Relaxed surfaces of TiO2 (P42/mnm)

Miller indices refer to the conventional cell with roughly a = 4.6 Å, c = 3.0 Å. A slab's termination, or an adsorbate's site, needn't be the most stable one. Unless it was free, the lattice is the bulk crystal's, which may come from another functional.

A (100) slab (8 O and 4 Ti atoms), relaxed in r2SCAN:
12
Lattice="2.9536 0 0 0 4.5968 0 0 0 23.3915" pbc="T T F"
O 1.477 3.912 7.301
Ti 0 4.412 8.272
O 1.477 1.019 9.056
O 0 3.231 9.662
Ti 1.477 2.151 10.51
O 0 1.364 11.403
O 1.477 3.662 11.989
Ti 0 4.45 12.882
O 1.477 0.932 13.729
O 0 3.318 14.336
Ti 1.477 2.113 15.12
O 0 1.614 16.091

A (100) slab with OH added as an adsorbate (1 H, 33 O and 16 Ti atoms, net moment 1 μB), relaxed in r2SCAN with the first 24 atoms held:
50
Lattice="5.9073 4.5968 0 -5.9073 4.5968 0 0 0 23.3915" pbc="T T F"
O -4.43 3.912 6.051
O -1.477 3.912 6.051
O 1.477 3.912 6.051
O 4.43 3.912 6.051
Ti -2.954 4.412 7.022
Ti 0 4.412 7.022
Ti 2.954 4.412 7.022
Ti 0 9.009 7.022
O -4.43 5.616 7.806
O -1.477 5.616 7.806
O 1.477 5.616 7.806
O 4.43 5.616 7.806
O -2.954 3.231 8.412
O 0 3.231 8.412
O 2.954 3.231 8.412
O 0 7.828 8.412
Ti -1.477 2.151 9.26
Ti 1.477 2.151 9.26
Ti -1.477 6.748 9.26
Ti 1.477 6.748 9.26
O 0 1.364 10.153
O -2.954 5.961 10.153
O 0 5.961 10.153
O 2.954 5.961 10.153
O -4.447 3.648 10.723
O -1.449 3.673 10.715
O 1.484 3.668 10.757
O 4.411 3.662 10.75
Ti -2.944 4.415 11.597
Ti 0.026 4.493 11.635
Ti -0.019 9.016 11.603
Ti 2.914 4.496 11.685
O -1.489 5.532 12.45
O -4.441 5.502 12.465
O 1.491 5.543 12.508
O 4.437 5.513 12.496
O -2.901 3.284 13.017
O -0.01 3.315 13.078
O 2.945 3.314 13.135
O -0.028 7.883 13.09
Ti -1.455 2.134 13.836
Ti 1.464 2.095 13.829
Ti -1.505 6.678 13.844
Ti 1.412 6.806 14.006
O 0.008 1.607 14.826
O -2.979 6.079 14.8
O -0.049 6.109 14.82
O 2.98 6.267 14.901
H -3.568 4.368 15.281
O -4.152 3.589 15.454

A (100) slab with OH added as an adsorbate (1 H, 33 O and 16 Ti atoms, net moment 1 μB), relaxed in r2SCAN with the first 24 atoms held:
50
Lattice="5.9073 4.5968 0 -5.9073 4.5968 0 0 0 23.3915" pbc="T T F"
O -4.43 3.912 6.051
O -1.477 3.912 6.051
O 1.477 3.912 6.051
O 4.43 3.912 6.051
Ti -2.954 4.412 7.022
Ti 0 4.412 7.022
Ti 2.954 4.412 7.022
Ti 0 9.009 7.022
O -4.43 5.616 7.806
O -1.477 5.616 7.806
O 1.477 5.616 7.806
O 4.43 5.616 7.806
O -2.954 3.231 8.412
O 0 3.231 8.412
O 2.954 3.231 8.412
O 0 7.828 8.412
Ti -1.477 2.151 9.26
Ti 1.477 2.151 9.26
Ti -1.477 6.748 9.26
Ti 1.477 6.748 9.26
O 0 1.364 10.153
O -2.954 5.961 10.153
O 0 5.961 10.153
O 2.954 5.961 10.153
O -4.441 3.656 10.744
O -1.477 3.672 10.714
O 1.477 3.673 10.714
O 4.441 3.656 10.744
Ti 0 4.466 11.521
Ti -2.986 4.433 11.666
Ti 2.985 4.433 11.666
Ti 0 9.081 11.66
O -4.39 5.52 12.475
O -1.449 5.47 12.519
O 1.45 5.47 12.519
O 4.39 5.52 12.474
O 0 3.125 12.938
O -2.959 3.27 13.085
O 2.959 3.269 13.084
O 0 7.879 13.067
Ti -1.492 6.704 13.848
Ti 1.492 6.704 13.848
Ti -1.432 2.055 13.989
Ti 1.432 2.056 13.989
O 0 1.125 14.654
O 0 6.192 14.843
O -2.947 6.19 14.874
O 2.948 6.189 14.874
O -0.002 3.508 14.998
H -0.003 4.502 14.97

A (100) slab (32 O and 16 Ti atoms), relaxed in HSE06+D4 with the first 24 atoms held:
48
Lattice="5.9073 4.5968 0 -5.9073 4.5968 0 0 0 23.3915" pbc="T T F"
O -4.43 3.912 6.051
O -1.477 3.912 6.051
O 1.477 3.912 6.051
O 4.43 3.912 6.051
Ti -2.954 4.412 7.022
Ti 0 4.412 7.022
Ti 2.954 4.412 7.022
Ti 0 9.009 7.022
O -4.43 5.616 7.806
O -1.477 5.616 7.806
O 1.477 5.616 7.806
O 4.43 5.616 7.806
O -2.954 3.231 8.412
O 0 3.231 8.412
O 2.954 3.231 8.412
O 0 7.828 8.412
Ti -1.477 2.151 9.26
Ti 1.477 2.151 9.26
Ti -1.477 6.748 9.26
Ti 1.477 6.748 9.26
O 0 1.364 10.153
O -2.954 5.961 10.153
O 0 5.961 10.153
O 2.954 5.961 10.153
O -4.43 3.661 10.7
O -1.477 3.661 10.7
O 1.477 3.661 10.7
O 4.43 3.661 10.7
Ti -2.954 4.436 11.586
Ti 0 4.436 11.586
Ti 2.954 4.436 11.586
Ti 0 9.033 11.586
O -4.43 5.492 12.44
O -1.477 5.492 12.44
O 1.477 5.492 12.44
O 4.43 5.492 12.44
O -2.954 3.286 13.009
O 0 3.286 13.009
O 2.954 3.286 13.009
O 0 7.883 13.009
Ti -1.477 2.096 13.798
Ti 1.477 2.096 13.798
Ti -1.477 6.693 13.798
Ti 1.477 6.693 13.798
O 0 1.616 14.76
O -2.954 6.213 14.76
O 0 6.213 14.76
O 2.954 6.213 14.76
